Relaxed point defects in Mg2SiO4 (Pnma)

Each is one defect in a periodic cell, named by the atoms that it adds and removes. Nearby atoms may have rearranged, and its site needn't be the most stable one. Unless it was free, the lattice is the bulk crystal's, which may come from another functional.

Rh in place of one Si atom (Mg32O64RhSi15, charge -1), loosely relaxed in r2SCAN:
112
Lattice="0 -5.9744 -9.5041 0 5.9744 -9.5041 10.1835 -5.9744 0" pbc="T T T"
O 1.685 -0.177 -17.669
Si 0.961 -1.463 -16.962
Mg 5.083 -2.978 -16.621
Si 9.261 -4.473 -16.275
O 8.537 -5.766 -15.564
O 8.54 -3.176 -15.566
O 6.029 -1.526 -15.554
O 0.566 1.502 -15.544
O 3.609 0.155 -15.363
O 5.649 -4.482 -15.274
O 3.435 -3.175 -15.291
O 0.945 -1.459 -15.344
Si 4.136 -4.479 -14.588
Mg 0.047 -2.98 -14.259
Mg 2.841 -1.38 -14.318
Mg 10.168 -5.971 -14.236
Mg 7.371 -4.478 -14.226
Mg 10.164 -2.971 -14.237
Si 5.949 -1.432 -13.947
O 6.798 -6.345 -13.192
O 6.787 -2.642 -13.193
O 4.492 -1.544 -13.175
O 9.209 -4.473 -13.125
O 4.194 -4.479 -12.972
O 9.604 -7.489 -12.923
O 1.633 -2.807 -12.926
O 1.602 -0.203 -12.923
O 3.934 1.497 -12.633
Si 0.928 -1.512 -12.217
Mg 5.095 -5.992 -11.878
Mg 2.274 -4.475 -11.927
Mg 5.098 -2.967 -11.88
Mg 2.192 1.5 -11.907
Mg 7.925 -7.402 -11.774
Mg 7.908 -1.518 -11.794
Mg 4.932 0.018 -11.829
Si 9.213 -4.465 -11.505
O 8.489 -9.143 -10.844
O 6.024 -7.523 -10.804
O 8.513 -5.761 -10.794
O 0.517 -4.472 -10.835
O 8.52 -3.164 -10.803
O 6.021 -1.433 -10.805
O 0.523 1.505 -10.801
O 3.424 -5.781 -10.597
O 5.643 -4.479 -10.579
O 3.426 -3.174 -10.598
O 0.903 -1.506 -10.598
O 0.901 4.513 -10.6
O 5.581 1.496 -10.474
O 3.359 0.177 -10.427
O 3.359 2.819 -10.427
Si 4.125 -4.478 -9.885
Si 4.079 1.498 -9.784
Mg 2.816 -7.428 -9.5
Mg 0.011 -5.946 -9.487
Mg 0.013 -2.998 -9.487
Mg 2.819 -1.526 -9.502
Mg 0.013 -0.001 -9.484
Mg 7.336 1.497 -9.468
Mg 0.006 3.013 -9.485
Mg 7.345 -4.479 -9.398
Si 6.064 -7.52 -9.179
Si 6.065 -1.438 -9.18
O 4.571 -7.468 -8.474
O 6.833 -6.245 -8.526
O 6.831 -2.714 -8.526
O 4.571 -1.485 -8.476
O 9.265 -10.447 -8.391
O 6.751 -8.809 -8.436
O 9.286 -4.47 -8.398
O 6.753 -0.148 -8.437
O 4.139 -4.476 -8.294
O 9.647 -7.491 -8.176
O 1.687 -2.794 -8.163
O 9.645 -1.453 -8.173
O 1.643 -0.19 -8.156
O 4.138 1.497 -8.162
O 1.64 3.193 -8.155
Si 0.962 -1.508 -7.459
Mg 5.121 -5.94 -7.188
Mg 5.134 -3.018 -7.193
Mg 7.907 -7.459 -7.094
Mg 7.906 -1.485 -7.092
Mg 5.08 -0.005 -7.118
Mg 2.298 1.501 -7.15
Mg 2.458 -4.477 -6.966
Si 9.309 -4.471 -6.786
O 6.146 -4.483 -6.429
O 8.642 -5.798 -6.08
O 8.637 -3.149 -6.078
O 6.029 -1.455 -6.053
O 0.612 1.504 -6.055
O 3.619 -3.13 -5.86
O 0.95 -1.514 -5.841
O 3.43 0.196 -5.789
Rh 4.809 -4.474 -4.892
Mg 7.455 -4.485 -4.919
Mg 2.839 -1.594 -4.809
Mg 0.052 0.011 -4.758
Si 5.942 -1.565 -4.446
O 6.429 -5.931 -3.884
O 6.381 -3.063 -3.911
O 9.228 -4.471 -3.665
O 4.489 -1.43 -3.67
O 9.6 -7.425 -3.424
O 1.597 -2.77 -3.418
O 1.633 -0.166 -3.423
Si 0.923 -1.459 -2.714
Mg 4.931 -3 -2.324
Si 9.201 -4.469 -2.046
O 8.484 -5.765 -1.338

Rh in place of one Si atom (Mg32O64RhSi15, charge +1), loosely relaxed in r2SCAN:
112
Lattice="0 -5.9744 -9.5041 0 5.9744 -9.5041 10.1835 -5.9744 0" pbc="T T T"
O 1.659 -0.213 -17.714
Si 0.952 -1.506 -16.985
Mg 5.104 -2.986 -16.631
Si 9.236 -4.482 -16.284
O 8.531 -5.78 -15.567
O 8.532 -3.184 -15.568
O 0.565 1.492 -15.587
O 6.014 -1.472 -15.532
O 3.385 0.094 -15.503
O 0.94 -1.498 -15.365
O 5.655 -4.482 -15.315
O 3.441 -3.186 -15.319
Si 4.155 -4.482 -14.614
Mg 2.788 -1.588 -14.276
Mg 0.001 0.002 -14.263
Mg 7.369 -4.481 -14.217
Si 6.036 -1.469 -13.916
O 6.737 -6.194 -13.204
O 6.737 -2.769 -13.204
O 4.528 -1.438 -13.209
O 9.253 -4.482 -13.145
O 4.167 -4.482 -12.997
O 9.644 -7.457 -12.94
O 1.66 -2.788 -12.94
O 1.684 -0.182 -12.946
O 4.124 1.493 -12.703
Si 0.958 -1.481 -12.23
Mg 5.096 -5.973 -11.892
Mg 2.269 -4.482 -11.922
Mg 5.096 -2.99 -11.892
Mg 7.924 -7.459 -11.843
Mg 7.924 -1.504 -11.843
Mg 5.15 -0.046 -11.78
Mg 2.205 1.492 -11.804
Si 9.21 -4.482 -11.528
O 8.52 -9.155 -10.823
O 6.051 -7.449 -10.772
O 8.509 -5.783 -10.82
O 0.548 -4.482 -10.823
O 8.509 -3.181 -10.82
O 6.052 -1.513 -10.773
O 0.518 1.492 -10.799
O 3.432 -5.787 -10.587
O 5.643 -4.482 -10.574
O 3.432 -3.177 -10.587
O 0.929 -1.479 -10.615
O 0.93 4.464 -10.615
O 3.438 0.192 -10.53
O 5.653 1.492 -10.513
O 3.438 2.792 -10.53
Si 4.137 -4.482 -9.884
Si 4.144 1.492 -9.817
Mg 10.173 -8.953 -9.513
Mg 2.815 -7.464 -9.544
Mg 10.163 -5.974 -9.493
Mg 7.364 -4.481 -9.469
Mg 10.163 -2.989 -9.493
Mg 2.815 -1.5 -9.544
Mg 10.174 -0.011 -9.514
Mg 7.389 1.493 -9.439
Si 6.069 -7.469 -9.155
Si 6.069 -1.494 -9.156
O 4.558 -7.479 -8.47
O 4.559 -1.484 -8.471
O 9.265 -10.457 -8.397
O 6.77 -8.764 -8.437
O 6.763 -6.165 -8.445
O 9.24 -4.482 -8.39
O 6.764 -2.797 -8.445
O 6.771 -0.199 -8.437
O 4.146 -4.482 -8.267
O 9.632 -7.467 -8.179
O 1.658 -2.776 -8.21
O 9.633 -1.496 -8.179
O 1.658 -0.186 -8.19
O 4.166 1.492 -8.207
O 1.658 3.171 -8.19
Si 0.951 -1.483 -7.481
Mg 2.223 -4.481 -7.285
Mg 5.107 -5.984 -7.201
Mg 5.107 -2.979 -7.201
Mg 2.27 1.492 -7.169
Mg 7.916 -7.471 -7.077
Mg 7.917 -1.493 -7.077
Mg 5.104 -0.003 -7.127
Si 9.226 -4.482 -6.774
O 8.515 -5.779 -6.055
O 8.516 -3.184 -6.055
O 0.544 1.493 -6.068
O 3.384 -3.084 -6
O 6.013 -1.517 -6.028
O 5.681 -4.481 -5.947
O 0.939 -1.491 -5.861
O 3.441 0.196 -5.815
Rh 4.043 -4.482 -4.971
Mg 0.002 -2.991 -4.759
Mg 2.788 -1.403 -4.773
Mg 10.178 -5.976 -4.75
Mg 7.409 -4.481 -4.695
Mg 10.179 -2.987 -4.75
Si 6.035 -1.519 -4.412
O 6.721 -6.132 -3.694
O 6.72 -2.831 -3.694
O 4.529 -1.551 -3.706
O 9.259 -4.482 -3.641
O 9.644 -7.482 -3.437
O 1.683 -2.809 -3.442
O 1.661 -0.203 -3.437
Si 0.958 -1.509 -2.726
Mg 5.15 -2.942 -2.274
Si 9.231 -4.482 -2.024
O 8.52 -5.783 -1.319

Rh in place of one Si atom (Mg32O64RhSi15, charge +3, atomic moments summing to 1.8 μB), loosely relaxed in r2SCAN:
112
Lattice="0 -5.9744 -9.5041 0 5.9744 -9.5041 10.1835 -5.9744 0" pbc="T T T"
O 1.658 -0.233 -17.709
Si 0.946 -1.523 -16.971
Mg 5.101 -2.99 -16.638
Si 9.235 -4.48 -16.292
O 8.534 -5.777 -15.573
O 8.535 -3.182 -15.572
O 0.573 1.493 -15.601
O 5.992 -1.458 -15.537
O 3.339 0.055 -15.497
O 0.941 -1.507 -15.352
O 5.655 -4.482 -15.313
O 3.443 -3.194 -15.321
Si 4.16 -4.485 -14.605
Mg 10.178 -5.972 -14.264
Mg 7.37 -4.48 -14.213
Mg 2.765 -1.661 -14.244
Si 6.027 -1.467 -13.92
O 6.732 -6.19 -13.212
O 9.25 -4.48 -13.153
O 6.726 -2.769 -13.214
O 4.517 -1.428 -13.219
O 4.161 -4.479 -12.988
O 9.648 -7.44 -12.931
O 1.65 -2.784 -12.917
O 1.7 -0.168 -12.948
Si 0.958 -1.463 -12.218
Mg 5.097 -5.966 -11.892
Mg 2.264 -4.482 -11.917
Mg 5.095 -2.992 -11.892
Mg 7.923 -7.449 -11.843
Mg 7.921 -1.509 -11.842
Mg 5.168 -0.066 -11.774
Mg 2.185 1.496 -11.767
Si 9.198 -4.48 -11.538
O 8.523 -9.15 -10.826
O 6.058 -7.432 -10.776
O 8.499 -5.778 -10.822
O 0.548 -4.48 -10.814
O 8.499 -3.181 -10.822
O 6.053 -1.528 -10.774
O 0.499 1.494 -10.797
O 3.431 -5.782 -10.565
O 3.43 -3.179 -10.565
O 0.928 -1.461 -10.605
O 3.444 0.201 -10.56
O 3.445 2.788 -10.562
O 0.927 4.453 -10.603
O 5.635 -4.48 -10.547
O 5.656 1.496 -10.537
Si 4.134 -4.48 -9.859
Si 4.15 1.494 -9.83
Mg 2.806 -7.477 -9.555
Mg 2.806 -1.482 -9.554
Mg 10.161 -8.936 -9.514
Mg 10.149 -5.967 -9.488
Mg 7.369 -4.48 -9.463
Mg 10.149 -2.993 -9.488
Mg 10.159 -0.024 -9.514
Mg 7.39 1.493 -9.438
Si 6.069 -7.464 -9.163
Si 6.065 -1.5 -9.16
O 4.553 -7.478 -8.484
O 4.55 -1.484 -8.48
O 9.272 -10.455 -8.404
O 6.768 -8.759 -8.443
O 6.753 -6.157 -8.441
O 9.225 -4.48 -8.389
O 6.747 -2.806 -8.438
O 6.766 -0.203 -8.445
O 9.629 -7.457 -8.163
O 4.127 -4.481 -8.231
O 1.659 -2.75 -8.206
O 9.627 -1.503 -8.163
O 1.651 -0.171 -8.186
O 4.169 1.494 -8.222
O 1.651 3.16 -8.186
Si 0.947 -1.462 -7.466
Mg 2.151 -4.477 -7.391
Mg 5.114 -5.994 -7.214
Mg 5.103 -2.964 -7.197
Mg 2.268 1.493 -7.166
Mg 7.91 -7.469 -7.068
Mg 7.907 -1.492 -7.066
Mg 5.102 0.002 -7.134
Si 9.209 -4.481 -6.775
O 0.528 1.494 -6.069
O 8.496 -5.774 -6.048
O 8.495 -3.188 -6.048
O 3.353 -3.092 -5.967
O 5.996 -1.522 -6.032
O 5.57 -4.479 -5.852
O 0.943 -1.482 -5.848
O 3.445 0.196 -5.814
Rh 3.892 -4.529 -4.997
Mg 10.181 -8.964 -4.758
Mg 10.167 -5.976 -4.738
Mg 10.164 -2.984 -4.737
Mg 2.77 -1.35 -4.737
Mg 7.426 -4.481 -4.648
Si 6.027 -1.515 -4.417
O 6.719 -6.135 -3.692
O 6.719 -2.824 -3.696
O 4.521 -1.545 -3.708
O 9.263 -4.48 -3.637
O 9.645 -7.492 -3.426
O 1.694 -2.817 -3.437
O 1.652 -0.204 -3.414
O 4.205 -4.472 -3.278
Si 0.956 -1.52 -2.712
Mg 5.17 -2.915 -2.273
Si 9.233 -4.48 -2.022
O 8.522 -5.782 -1.321

Rh in place of one Si atom (Mg32O64RhSi15, charge -3), loosely relaxed in r2SCAN:
112
Lattice="0 -5.9744 -9.5041 0 5.9744 -9.5041 10.1835 -5.9744 0" pbc="T T T"
O 1.67 -0.182 -17.71
Si 0.971 -1.463 -16.973
Mg 5.076 -2.971 -16.621
Si 9.22 -4.472 -16.272
O 8.525 -5.778 -15.553
O 8.495 -3.181 -15.569
O 0.53 1.515 -15.575
O 6.027 -1.513 -15.512
O 0.958 -1.456 -15.358
O 5.621 -4.486 -15.304
O 3.451 -3.097 -15.283
Si 4.123 -4.422 -14.602
Mg 0.038 -2.991 -14.26
Mg 2.905 -1.228 -14.332
Mg 0.026 0.009 -14.259
Mg 7.332 -4.55 -14.216
Mg 10.15 -2.996 -14.232
Si 6.047 -1.514 -13.9
O 6.637 -6.258 -13.201
O 6.754 -2.834 -13.201
O 4.561 -1.546 -13.175
O 9.226 -4.51 -13.139
O 4.157 -4.511 -12.986
O 9.625 -7.469 -12.947
O 1.624 -2.833 -12.915
O 1.645 -0.218 -12.93
O 4.2 1.34 -12.585
Si 0.941 -1.518 -12.231
Mg 7.879 -7.484 -11.871
Mg 5.055 -6.057 -11.908
Mg 2.261 -4.491 -11.929
Mg 5.117 -3.025 -11.882
Mg 2.338 1.466 -11.946
Mg 7.908 -1.501 -11.844
Mg 5.107 -0.068 -11.807
Si 9.234 -4.499 -11.515
O 8.503 -9.167 -10.819
O 5.976 -7.54 -10.782
O 8.519 -5.802 -10.835
O 0.529 -4.49 -10.821
O 8.552 -3.18 -10.83
O 6.083 -1.506 -10.801
O 0.549 1.464 -10.804
O 3.426 -5.817 -10.62
O 5.648 -4.529 -10.587
O 3.438 -3.213 -10.608
O 0.896 -1.507 -10.617
O 0.911 4.503 -10.597
O 3.382 0.128 -10.415
O 5.641 1.427 -10.402
O 3.42 2.785 -10.443
Si 4.139 -4.519 -9.893
Si 4.104 1.447 -9.789
Mg 10.134 -8.957 -9.518
Mg 2.83 -7.464 -9.506
Mg 0.015 -5.955 -9.482
Mg 10.182 -5.991 -9.489
Mg 10.176 -2.985 -9.491
Mg 2.829 -1.57 -9.474
Mg 7.364 1.483 -9.412
Mg 7.332 -4.504 -9.339
Si 6.038 -7.508 -9.153
Si 6.117 -1.458 -9.177
O 6.865 -6.273 -8.537
O 6.893 -2.718 -8.531
O 4.621 -1.491 -8.535
O 9.226 -10.458 -8.387
O 6.71 -8.82 -8.422
O 4.556 -7.439 -8.427
O 9.269 -4.485 -8.376
O 6.786 -0.167 -8.418
O 4.152 -4.507 -8.311
O 1.537 -2.846 -8.288
O 9.604 -7.473 -8.191
O 9.651 -1.466 -8.177
O 1.645 -0.238 -8.15
O 4.12 1.48 -8.163
O 1.646 3.184 -8.165
Si 0.931 -1.554 -7.479
Mg 2.261 1.484 -7.156
Mg 7.887 -7.418 -7.086
Mg 2.407 -4.363 -7.08
Mg 5.142 -3.059 -7.116
Mg 7.916 -1.518 -7.085
Mg 5.027 -0.067 -7.111
Mg 5.063 -5.846 -6.99
Si 9.231 -4.472 -6.75
O 6.265 -4.477 -6.457
O 3.334 -2.63 -6.439
O 8.662 -3.109 -6.058
O 0.577 1.484 -6.058
O 8.617 -5.813 -6.046
O 6.087 -1.465 -6.048
O 3.441 -5.615 -5.857
O 0.829 -1.515 -5.861
O 3.378 0.278 -5.793
Mg 2.735 -1.455 -4.978
Mg 7.223 -4.523 -4.824
Rh 3.914 -3.779 -4.834
Mg 10.162 -5.973 -4.748
Si 6 -1.639 -4.449
O 4.47 -1.704 -3.784
O 6.784 -6.209 -3.698
O 6.799 -2.843 -3.676
O 9.268 -4.487 -3.637
O 9.603 -7.44 -3.42
O 1.537 -2.84 -3.371
O 1.648 -0.218 -3.446
Si 0.922 -1.499 -2.712
Mg 5.13 -3.129 -2.316
Si 9.212 -4.494 -2.032
O 8.516 -5.787 -1.303

Rh in place of one Si atom (Mg32O64RhSi15, charge -2, atomic moments summing to 0.9 μB), loosely relaxed in r2SCAN:
112
Lattice="0 -5.9744 -9.5041 0 5.9744 -9.5041 10.1835 -5.9744 0" pbc="T T T"
O 1.656 -0.192 -17.722
Si 0.96 -1.476 -16.983
Mg 5.082 -2.95 -16.616
Si 9.222 -4.477 -16.281
O 8.526 -5.779 -15.559
O 8.501 -3.184 -15.575
O 0.535 1.51 -15.587
O 6.028 -1.485 -15.505
O 0.926 -1.48 -15.369
O 3.352 0.298 -15.382
O 5.635 -4.466 -15.31
O 3.448 -3.11 -15.287
Si 4.136 -4.427 -14.606
Mg 10.172 -3.002 -14.258
Mg 2.882 -1.297 -14.317
Mg 0.031 0.003 -14.269
Mg 7.346 -4.525 -14.218
Si 6.055 -1.501 -13.892
O 6.655 -6.223 -13.195
O 6.764 -2.825 -13.202
O 4.568 -1.533 -13.169
O 9.246 -4.504 -13.149
O 4.158 -4.51 -12.991
O 9.621 -7.475 -12.949
O 1.629 -2.825 -12.934
O 1.645 -0.216 -12.931
O 4.22 1.331 -12.566
Si 0.938 -1.518 -12.237
Mg 7.889 -7.485 -11.854
Mg 5.058 -6.042 -11.91
Mg 2.266 -4.49 -11.939
Mg 5.119 -3.024 -11.891
Mg 2.341 1.427 -11.894
Mg 7.93 -1.515 -11.85
Mg 5.138 -0.078 -11.783
Si 9.244 -4.5 -11.53
O 8.503 -9.18 -10.823
O 5.993 -7.496 -10.757
O 8.525 -5.797 -10.831
O 0.536 -4.492 -10.838
O 8.548 -3.195 -10.824
O 6.095 -1.535 -10.78
O 0.558 1.474 -10.823
O 3.429 -5.813 -10.618
O 5.651 -4.526 -10.607
O 3.443 -3.208 -10.605
O 0.901 -1.506 -10.623
O 0.948 4.47 -10.628
O 3.443 2.786 -10.45
O 3.392 0.148 -10.417
O 5.658 1.43 -10.397
Si 4.148 -4.515 -9.898
Si 4.125 1.457 -9.776
Mg 10.137 -8.961 -9.527
Mg 2.834 -7.465 -9.514
Mg 0.016 -5.972 -9.506
Mg 2.824 -1.56 -9.497
Mg 0.012 -0.014 -9.498
Mg 0.015 2.984 -9.504
Mg 7.361 -4.494 -9.45
Mg 7.375 1.494 -9.403
Si 6.108 -1.489 -9.161
Si 6.029 -7.447 -9.127
O 6.795 -6.173 -8.469
O 6.821 -2.787 -8.481
O 4.605 -1.469 -8.519
O 9.229 -10.462 -8.396
O 6.736 -8.756 -8.42
O 4.542 -7.428 -8.412
O 9.279 -4.485 -8.394
O 6.81 -0.205 -8.422
O 4.173 -4.506 -8.31
O 1.541 -2.832 -8.293
O 9.591 -7.464 -8.204
O 9.643 -1.485 -8.196
O 1.649 -0.231 -8.163
O 4.144 1.494 -8.155
O 1.653 3.179 -8.174
Si 0.917 -1.54 -7.497
Mg 5.093 -3.012 -7.171
Mg 2.27 1.487 -7.162
Mg 7.883 -7.438 -7.088
Mg 2.365 -4.403 -7.126
Mg 7.918 -1.506 -7.083
Mg 5.069 -0.035 -7.113
Mg 5.026 -5.852 -6.972
Si 9.246 -4.475 -6.773
O 3.302 -2.703 -6.414
O 8.543 -5.777 -6.071
O 8.598 -3.148 -6.076
O 0.566 1.477 -6.062
O 5.856 -4.375 -6.025
O 6.076 -1.469 -6.041
O 0.83 -1.503 -5.878
O 3.404 0.272 -5.814
Mg 2.76 -1.435 -4.986
Rh 3.92 -3.888 -4.854
Mg 10.15 -5.987 -4.755
Mg 7.289 -4.509 -4.759
Mg 0.017 2.981 -4.762
Si 6.034 -1.595 -4.437
O 4.496 -1.714 -3.797
O 6.806 -6.212 -3.671
O 6.804 -2.815 -3.66
O 9.248 -4.498 -3.649
O 1.666 -0.217 -3.469
O 9.648 -7.487 -3.428
O 1.653 -2.837 -3.445
Si 0.979 -1.52 -2.743
Mg 5.146 -3.104 -2.295
Si 9.215 -4.503 -2.036
O 8.53 -5.804 -1.312

Rh in place of one Si atom (Mg32O64RhSi15, atomic moments summing to 1 μB), loosely relaxed in r2SCAN:
112
Lattice="0 -5.9744 -9.5041 0 5.9744 -9.5041 10.1835 -5.9744 0" pbc="T T T"
O 1.69 -0.18 -17.667
Si 0.965 -1.47 -16.964
Mg 5.089 -2.984 -16.627
Si 9.254 -4.474 -16.278
O 8.536 -5.769 -15.563
O 8.538 -3.178 -15.564
O 6.003 -1.511 -15.559
O 0.563 1.5 -15.552
O 3.576 0.182 -15.365
O 5.655 -4.478 -15.277
O 3.438 -3.175 -15.296
O 0.953 -1.464 -15.345
Si 4.143 -4.476 -14.59
Mg 0.044 -2.981 -14.256
Mg 2.821 -1.436 -14.301
Mg 10.174 -5.97 -14.239
Mg 7.381 -4.474 -14.23
Mg 10.173 -2.978 -14.24
Si 5.937 -1.425 -13.95
O 6.801 -6.352 -13.196
O 6.798 -2.611 -13.197
O 4.482 -1.542 -13.171
O 9.215 -4.474 -13.123
O 4.2 -4.477 -12.974
O 9.618 -7.481 -12.924
O 1.644 -2.801 -12.931
O 1.627 -0.196 -12.923
O 3.998 1.497 -12.657
Si 0.941 -1.504 -12.217
Mg 5.1 -5.985 -11.88
Mg 2.276 -4.475 -11.924
Mg 5.101 -2.97 -11.881
Mg 2.206 1.499 -11.886
Mg 7.942 -7.396 -11.772
Mg 7.938 -1.546 -11.776
Mg 4.967 -0.008 -11.801
Si 9.226 -4.472 -11.504
O 8.487 -9.147 -10.849
O 6.039 -7.507 -10.799
O 8.522 -5.764 -10.789
O 0.52 -4.474 -10.835
O 8.525 -3.178 -10.791
O 6.039 -1.446 -10.8
O 0.534 1.501 -10.799
O 3.433 -5.781 -10.59
O 5.65 -4.477 -10.58
O 3.433 -3.173 -10.591
O 0.913 -1.503 -10.598
O 0.912 4.505 -10.599
O 3.371 0.185 -10.457
O 5.59 1.497 -10.483
O 3.37 2.811 -10.457
Si 4.135 -4.477 -9.884
Si 4.089 1.497 -9.79
Mg 2.813 -7.435 -9.513
Mg 0.01 -5.952 -9.491
Mg 0.01 -2.996 -9.492
Mg 2.815 -1.518 -9.514
Mg 0.017 -0.001 -9.479
Mg 7.346 1.499 -9.464
Mg 0.014 3.004 -9.48
Mg 7.361 -4.477 -9.424
Si 6.069 -7.506 -9.175
Si 6.069 -1.446 -9.176
O 4.566 -7.476 -8.482
O 6.808 -6.217 -8.502
O 6.808 -2.736 -8.503
O 4.567 -1.476 -8.483
O 9.266 -10.448 -8.394
O 6.76 -8.795 -8.437
O 9.281 -4.474 -8.393
O 6.761 -0.158 -8.438
O 4.155 -4.476 -8.284
O 9.65 -7.488 -8.172
O 1.692 -2.795 -8.163
O 9.649 -1.46 -8.171
O 1.653 -0.192 -8.161
O 4.143 1.498 -8.172
O 1.651 3.191 -8.16
Si 0.966 -1.504 -7.46
Mg 5.115 -5.965 -7.214
Mg 5.122 -2.988 -7.219
Mg 2.294 1.5 -7.151
Mg 7.912 -7.466 -7.089
Mg 7.912 -1.481 -7.088
Mg 5.087 0.006 -7.124
Mg 2.394 -4.476 -7.039
Si 9.296 -4.474 -6.782
O 6.05 -4.479 -6.318
O 8.609 -5.791 -6.073
O 8.608 -3.158 -6.071
O 6.002 -1.467 -6.056
O 0.6 1.5 -6.054
O 3.582 -3.154 -5.861
O 0.956 -1.511 -5.841
O 3.436 0.199 -5.793
Rh 4.698 -4.472 -4.91
Mg 7.477 -4.479 -4.864
Mg 2.82 -1.535 -4.795
Mg 0.045 0.005 -4.754
Si 5.934 -1.556 -4.448
O 6.363 -5.892 -3.915
O 6.343 -3.071 -3.927
O 9.225 -4.475 -3.662
O 4.481 -1.434 -3.668
O 9.617 -7.441 -3.421
O 1.627 -2.778 -3.419
O 1.644 -0.174 -3.428
Si 0.94 -1.47 -2.713
Mg 4.966 -2.971 -2.296
Si 9.204 -4.474 -2.042
O 8.486 -5.773 -1.343

Rh in place of one Si atom (Mg32O64RhSi15, charge +2, atomic moments summing to 0.9 μB), loosely relaxed in r2SCAN:
112
Lattice="0 -5.9744 -9.5041 0 5.9744 -9.5041 10.1835 -5.9744 0" pbc="T T T"
O 1.655 -0.216 -17.699
Si 0.939 -1.518 -16.984
Mg 5.128 -3.006 -16.638
Si 9.231 -4.479 -16.279
O 8.523 -5.779 -15.572
O 8.531 -3.18 -15.555
O 6.054 -1.444 -15.578
O 3.287 -0.087 -15.602
O 0.562 1.488 -15.582
O 0.913 -1.516 -15.363
O 5.663 -4.506 -15.323
O 3.461 -3.222 -15.322
Si 4.174 -4.515 -14.605
Mg 10.161 -5.968 -14.266
Mg 2.723 -1.699 -14.324
Mg 7.358 -4.479 -14.225
Si 6.05 -1.381 -13.968
O 4.484 -1.044 -13.448
O 6.741 -6.194 -13.207
O 6.581 -2.734 -13.224
O 9.226 -4.468 -13.149
O 4.181 -4.46 -12.984
O 1.706 -0.147 -12.977
O 9.667 -7.436 -12.933
O 1.685 -2.768 -12.93
Si 0.983 -1.451 -12.232
Mg 5.1 -5.983 -11.876
Mg 2.274 -4.485 -11.908
Mg 7.94 -7.448 -11.838
Mg 5.151 -3.049 -11.828
Mg 7.93 -1.472 -11.833
Mg 5.196 -0.008 -11.759
Mg 2.197 1.526 -11.792
Si 9.199 -4.474 -11.532
O 8.54 -9.136 -10.82
O 6.076 -7.454 -10.782
O 8.513 -5.776 -10.816
O 0.563 -4.473 -10.806
O 8.486 -3.173 -10.83
O 6.018 -1.527 -10.767
O 0.508 1.507 -10.805
O 3.428 -5.789 -10.567
O 3.458 -3.182 -10.57
O 0.961 -1.453 -10.618
O 3.441 2.786 -10.552
O 0.922 4.472 -10.601
O 5.649 -4.514 -10.536
O 3.459 0.193 -10.549
O 5.662 1.511 -10.522
Si 4.138 -4.495 -9.856
Si 4.151 1.492 -9.822
Mg 2.813 -7.474 -9.544
Mg 10.175 -5.963 -9.492
Mg 7.382 -4.493 -9.46
Mg 0.001 -2.964 -9.511
Mg 10.155 -2.985 -9.496
Mg 2.826 -1.488 -9.544
Mg 10.169 -0.006 -9.508
Mg 7.401 1.476 -9.435
Si 6.099 -7.497 -9.171
Si 6.045 -1.527 -9.138
O 4.58 -7.502 -8.495
O 6.793 -6.187 -8.462
O 9.273 -10.45 -8.392
O 6.793 -8.785 -8.441
O 9.246 -4.477 -8.387
O 6.74 -2.832 -8.43
O 4.54 -1.512 -8.441
O 6.76 -0.226 -8.444
O 9.658 -7.462 -8.175
O 4.142 -4.499 -8.228
O 1.688 -2.763 -8.201
O 9.626 -1.499 -8.181
O 1.672 -0.174 -8.188
O 4.171 1.485 -8.213
O 1.662 3.172 -8.189
Si 0.974 -1.47 -7.474
Mg 5.158 -6.008 -7.285
Mg 2.182 -4.466 -7.31
Mg 2.277 1.49 -7.168
Mg 7.947 -7.474 -7.09
Mg 5.078 -3.002 -7.133
Mg 7.907 -1.499 -7.076
Mg 5.103 -0.021 -7.129
Si 9.233 -4.482 -6.772
O 0.55 1.502 -6.063
O 8.528 -5.781 -6.05
O 8.504 -3.194 -6.048
O 6.001 -1.544 -6.018
O 0.975 -1.501 -5.853
O 5.63 -4.567 -5.845
O 3.418 -3.322 -5.839
O 3.459 0.159 -5.791
Rh 4.007 -4.866 -4.962
Mg 0.01 -2.989 -4.752
Mg 7.463 -4.475 -4.654
Mg 10.161 -2.983 -4.737
Mg 2.795 -1.441 -4.72
Mg 0.02 0.002 -4.746
Si 6.036 -1.526 -4.403
O 6.806 -6.134 -3.668
O 6.732 -2.836 -3.692
O 4.536 -1.535 -3.682
O 9.287 -4.472 -3.628
O 9.64 -7.474 -3.433
O 1.675 -2.799 -3.423
O 1.663 -0.197 -3.42
O 4.144 -4.433 -3.257
Si 0.949 -1.498 -2.712
Mg 5.168 -2.923 -2.282
Si 9.248 -4.466 -2.011
O 8.525 -5.765 -1.308
